Relaxed surfaces of ScNiB2 (Pnma)

Miller indices refer to the conventional cell with roughly a = 5.5 Å, b = 5.0 Å, c = 6.0 Å. A slab's termination, or an adsorbate's site, needn't be the most stable one. Unless it was free, the lattice is the bulk crystal's, which may come from another functional.

A (101) slab (24 B, 12 Ni and 12 Sc atoms), relaxed in r2SCAN:
48
Lattice="5.0144 0 0 0 8.1006 0 0 0 25.9065" pbc="T T F"
Sc 3.761 5.341 7.503
Sc 1.254 1.378 7.602
Ni 3.761 8.055 7.71
B 0.433 3.672 8.23
B 2.074 3.672 8.23
B 0.436 7.327 8.347
B 2.071 7.327 8.347
Ni 3.761 2.592 8.681
Ni 1.254 5.487 8.972
B 2.898 0.743 9.317
B 4.624 0.743 9.317
B 2.926 4.397 9.6
B 4.595 4.397 9.6
Sc 3.761 6.665 10.171
Sc 1.254 2.701 10.332
Ni 1.254 8.087 10.337
Sc 3.761 1.226 11.538
Ni 3.761 4.004 11.521
Sc 1.254 5.391 11.663
B 0.412 7.628 12.239
B 2.095 7.628 12.239
B 0.41 3.231 12.539
B 2.097 3.231 12.539
Ni 3.761 6.527 12.866
Ni 1.254 1.35 13.04
B 2.917 4.647 13.367
B 4.604 4.647 13.367
B 2.919 0.25 13.668
B 4.603 0.25 13.668
Sc 3.761 2.487 14.244
Ni 1.254 3.873 14.385
Sc 1.254 6.651 14.368
Sc 3.761 5.177 15.574
Ni 3.761 7.892 15.569
Sc 1.254 1.212 15.736
B 0.419 3.481 16.307
B 2.088 3.481 16.307
B 0.391 7.135 16.59
B 2.117 7.135 16.59
Ni 3.761 2.391 16.935
Ni 1.254 5.285 17.226
B 2.944 0.55 17.559
B 4.578 0.55 17.559
B 2.941 4.206 17.676
B 4.581 4.206 17.676
Ni 1.254 7.924 18.197
Sc 3.761 6.5 18.305
Sc 1.254 2.536 18.404

A (101) slab with Ni2Sc2 beyond the crystal's formula (48 B, 26 Ni and 26 Sc atoms), relaxed in r2SCAN:
100
Lattice="5.0144 0 0 0 16.2012 0 0 0 28.262" pbc="T T F"
Sc 1.254 14.922 7.426
Ni 1.254 12.436 7.759
Sc 3.761 13.263 8.546
Sc 3.761 5.347 8.692
Ni 3.761 16.022 8.688
Sc 1.254 1.522 8.758
Sc 1.254 9.471 8.759
Ni 3.761 8.041 8.914
B 0.428 3.711 9.427
B 2.08 3.711 9.427
B 0.419 11.744 9.441
B 2.088 11.744 9.441
B 0.437 7.334 9.551
B 2.07 7.334 9.551
B 0.421 15.505 9.589
B 2.087 15.505 9.589
Ni 3.761 2.609 9.885
Ni 3.761 10.661 9.973
Ni 1.254 5.506 10.19
Ni 1.254 13.627 10.169
B 2.92 0.706 10.4
B 4.602 0.706 10.4
B 2.893 8.825 10.519
B 4.629 8.825 10.519
B 2.926 4.412 10.804
B 4.596 4.412 10.804
B 2.926 12.505 10.793
B 4.596 12.505 10.793
Sc 3.761 14.751 11.311
Sc 3.761 6.664 11.386
Sc 1.254 2.707 11.507
Ni 1.254 8.065 11.542
Sc 1.254 10.793 11.514
Ni 1.254 16.18 11.475
Sc 3.761 1.218 12.664
Ni 3.761 3.995 12.709
Sc 3.761 9.315 12.74
Ni 3.761 12.071 12.694
Sc 1.254 13.486 12.842
Sc 1.254 5.395 12.869
B 0.413 15.729 13.385
B 2.094 15.729 13.385
B 0.415 7.625 13.452
B 2.093 7.625 13.452
B 0.41 3.231 13.711
B 2.097 3.231 13.711
B 0.412 11.332 13.73
B 2.095 11.332 13.73
Ni 3.761 14.627 14.017
Ni 3.761 6.533 14.084
Ni 1.254 1.345 14.178
Ni 1.254 9.452 14.245
B 2.919 12.746 14.532
B 4.602 12.746 14.532
B 2.917 4.646 14.551
B 4.604 4.646 14.551
B 2.922 0.253 14.809
B 4.6 0.253 14.809
B 2.92 8.349 14.877
B 4.602 8.349 14.877
Sc 3.761 2.482 15.393
Sc 3.761 10.593 15.42
Sc 1.254 14.764 15.522
Ni 1.254 3.883 15.553
Sc 1.254 6.66 15.598
Ni 1.254 12.008 15.568
Sc 3.761 13.286 16.748
Ni 3.761 16.014 16.72
Sc 3.761 5.17 16.755
Ni 3.761 7.899 16.787
Sc 1.254 1.214 16.876
Sc 1.254 9.328 16.951
B 0.419 3.466 17.458
B 2.088 3.466 17.458
B 0.418 11.574 17.469
B 2.089 11.574 17.469
B 0.385 15.253 17.743
B 2.122 15.253 17.743
B 0.413 7.172 17.862
B 2.095 7.172 17.862
Ni 3.761 2.372 18.071
Ni 3.761 10.452 18.093
Ni 1.254 13.418 18.288
Ni 1.254 5.269 18.377
B 2.944 0.544 18.711
B 4.578 0.544 18.711
B 2.928 8.573 18.673
B 4.594 8.573 18.673
B 2.935 4.167 18.834
B 4.587 4.167 18.834
B 2.926 12.335 18.821
B 4.596 12.335 18.821
Ni 1.254 16.038 19.348
Sc 3.761 6.355 19.504
Sc 3.761 14.608 19.503
Sc 1.254 2.531 19.57
Ni 1.254 8.057 19.574
Sc 1.254 10.816 19.716
Ni 3.761 11.643 20.503
Sc 3.761 9.157 20.836

A (101) slab with Sc2 beyond the crystal's formula (48 B, 24 Ni and 26 Sc atoms), relaxed in r2SCAN:
98
Lattice="8.1006 0 0 0 10.0289 0 0 0 28.262" pbc="T T F"
Sc 6.157 3.759 7.852
Sc 5.287 0.967 8.627
Sc 5.289 6.549 8.635
Sc 1.484 3.76 8.745
Ni 7.894 1.299 8.805
Ni 7.897 6.221 8.803
Sc 1.355 8.774 8.759
B 3.9 2.916 9.226
B 3.899 4.605 9.232
B 3.587 7.965 9.487
B 7.311 7.956 9.521
B 3.587 9.579 9.483
B 7.31 9.592 9.519
B 7.447 2.941 9.685
B 7.447 4.581 9.685
Ni 2.607 1.282 9.899
Ni 2.608 6.235 9.898
Ni 5.481 8.773 10.205
Ni 5.569 3.762 10.299
B 0.698 0.417 10.416
B 0.698 7.103 10.414
B 0.746 2.113 10.453
B 0.747 5.406 10.45
B 4.434 2.08 10.736
B 4.432 5.44 10.748
B 4.39 0.409 10.825
B 4.388 7.11 10.835
Sc 6.655 1.241 11.359
Sc 2.792 3.759 11.412
Sc 6.656 6.28 11.367
Sc 2.648 8.775 11.544
Ni 8.073 8.774 11.496
Ni 0.002 3.76 11.553
Sc 1.222 1.27 12.702
Ni 3.962 1.25 12.688
Sc 1.225 6.251 12.689
Ni 3.967 6.272 12.712
Sc 5.4 3.765 12.898
Sc 5.378 8.771 12.867
B 7.63 2.918 13.441
B 7.63 4.6 13.43
B 7.627 7.939 13.403
B 7.626 9.616 13.413
B 3.229 2.918 13.691
B 3.23 4.599 13.698
B 3.234 7.936 13.737
B 3.232 9.618 13.731
Ni 6.533 1.25 14.054
Ni 6.524 6.271 14.069
Ni 1.353 3.758 14.193
Ni 1.345 8.778 14.208
B 4.645 0.41 14.531
B 4.644 2.093 14.525
B 4.647 5.429 14.564
B 4.648 7.111 14.571
B 0.252 0.413 14.849
B 0.247 5.429 14.832
B 0.248 7.111 14.821
B 0.251 2.09 14.859
Sc 2.499 1.257 15.395
Sc 2.477 6.264 15.363
Ni 3.91 3.757 15.55
Sc 6.652 3.778 15.573
Ni 3.916 8.779 15.574
Sc 6.655 8.759 15.56
Sc 5.229 1.254 16.718
Ni 7.875 6.269 16.709
Ni 7.905 1.255 16.766
Sc 1.222 3.749 16.895
Sc 5.086 6.27 16.85
Sc 1.223 8.788 16.903
B 3.49 2.919 17.427
B 3.488 9.62 17.437
B 3.445 4.589 17.514
B 3.444 7.949 17.526
B 7.18 2.926 17.848
B 7.131 4.623 17.811
B 7.131 7.916 17.809
B 7.18 9.612 17.846
Ni 2.309 6.267 17.963
Ni 2.397 1.256 18.057
Ni 5.269 3.794 18.364
Ni 5.271 8.747 18.363
B 0.431 5.448 18.577
B 0.43 7.088 18.576
B 0.567 0.437 18.743
B 0.566 2.073 18.741
B 4.29 0.45 18.779
B 4.29 2.063 18.775
B 3.979 5.424 19.03
B 3.978 7.112 19.036
Sc 6.523 1.254 19.503
Ni 8.081 3.808 19.459
Sc 6.394 6.269 19.517
Ni 8.084 8.73 19.457
Sc 2.588 3.48 19.627
Sc 2.591 9.062 19.635
Sc 1.721 6.27 20.41

A (101) slab with Ni2Sc4 beyond the crystal's formula (48 B, 26 Ni and 28 Sc atoms), relaxed in r2SCAN:
102
Lattice="5.0144 0 0 0 16.2012 0 0 0 28.5507" pbc="T T F"
Sc 1.254 6.761 7.522
Sc 3.761 2.742 7.567
Ni 1.254 4.206 7.87
Sc 3.761 5.381 8.786
Ni 3.761 7.989 8.806
Sc 3.761 13.588 8.847
Sc 1.254 1.311 8.939
Sc 1.254 9.635 8.869
Ni 3.761 0.171 9.021
B 0.396 3.615 9.543
B 2.112 3.615 9.543
B 0.426 11.845 9.54
B 2.081 11.845 9.54
B 0.42 7.42 9.698
B 2.087 7.42 9.698
B 0.422 15.462 9.804
B 2.085 15.462 9.804
Ni 3.761 10.737 9.982
Ni 3.761 2.553 10.242
Ni 1.254 5.508 10.209
Ni 1.254 13.624 10.33
B 2.919 8.827 10.516
B 4.603 8.827 10.516
B 2.896 0.687 10.745
B 4.626 0.687 10.745
B 2.917 4.424 10.946
B 4.604 4.424 10.946
B 2.927 12.525 10.927
B 4.594 12.525 10.927
Sc 3.761 6.675 11.479
Ni 1.254 8.117 11.585
Sc 1.254 10.84 11.626
Sc 3.761 14.752 11.572
Sc 1.254 2.715 11.657
Ni 1.254 16.199 11.782
Ni 3.761 3.91 12.813
Sc 3.761 9.35 12.772
Ni 3.761 12.107 12.848
Sc 3.761 1.193 12.949
Sc 1.254 5.382 12.966
Sc 1.254 13.5 13.03
B 0.412 7.64 13.474
B 2.095 7.64 13.474
B 0.414 15.704 13.652
B 2.093 15.704 13.652
B 0.409 11.338 13.845
B 2.099 11.338 13.845
B 0.413 3.232 13.901
B 2.094 3.232 13.901
Ni 3.761 6.547 14.16
Ni 1.254 9.452 14.273
Ni 3.761 14.626 14.277
Ni 1.254 1.33 14.39
B 2.92 4.646 14.649
B 4.601 4.646 14.649
B 2.916 12.74 14.706
B 4.606 12.74 14.706
B 2.921 8.375 14.898
B 4.6 8.375 14.898
B 2.919 0.237 15.077
B 4.603 0.237 15.077
Sc 3.761 10.578 15.521
Sc 3.761 2.495 15.585
Sc 1.254 6.685 15.602
Ni 1.254 3.968 15.737
Ni 1.254 11.972 15.703
Sc 1.254 14.729 15.779
Ni 3.761 7.88 16.768
Sc 3.761 5.163 16.894
Sc 3.761 13.239 16.925
Sc 1.254 9.327 16.978
Ni 3.761 15.962 16.966
Sc 1.254 1.203 17.072
B 0.41 3.453 17.605
B 2.097 3.453 17.605
B 0.42 11.554 17.624
B 2.087 11.554 17.624
B 0.389 7.191 17.805
B 2.118 7.191 17.805
B 0.412 15.252 18.035
B 2.095 15.252 18.035
Ni 3.761 10.455 18.221
Ni 3.761 2.37 18.342
Ni 1.254 5.324 18.309
Ni 1.254 13.342 18.568
B 2.929 8.617 18.747
B 4.593 8.617 18.747
B 2.927 0.458 18.853
B 4.595 0.458 18.853
B 2.903 4.262 19.008
B 4.619 4.262 19.008
B 2.933 12.234 19.01
B 4.588 12.234 19.01
Ni 1.254 7.707 19.53
Sc 3.761 6.566 19.612
Sc 1.254 10.491 19.703
Sc 3.761 14.443 19.681
Ni 1.254 16.09 19.745
Sc 1.254 2.497 19.765
Ni 3.761 3.671 20.681
Sc 3.761 1.117 21.029
Sc 1.254 5.136 20.984
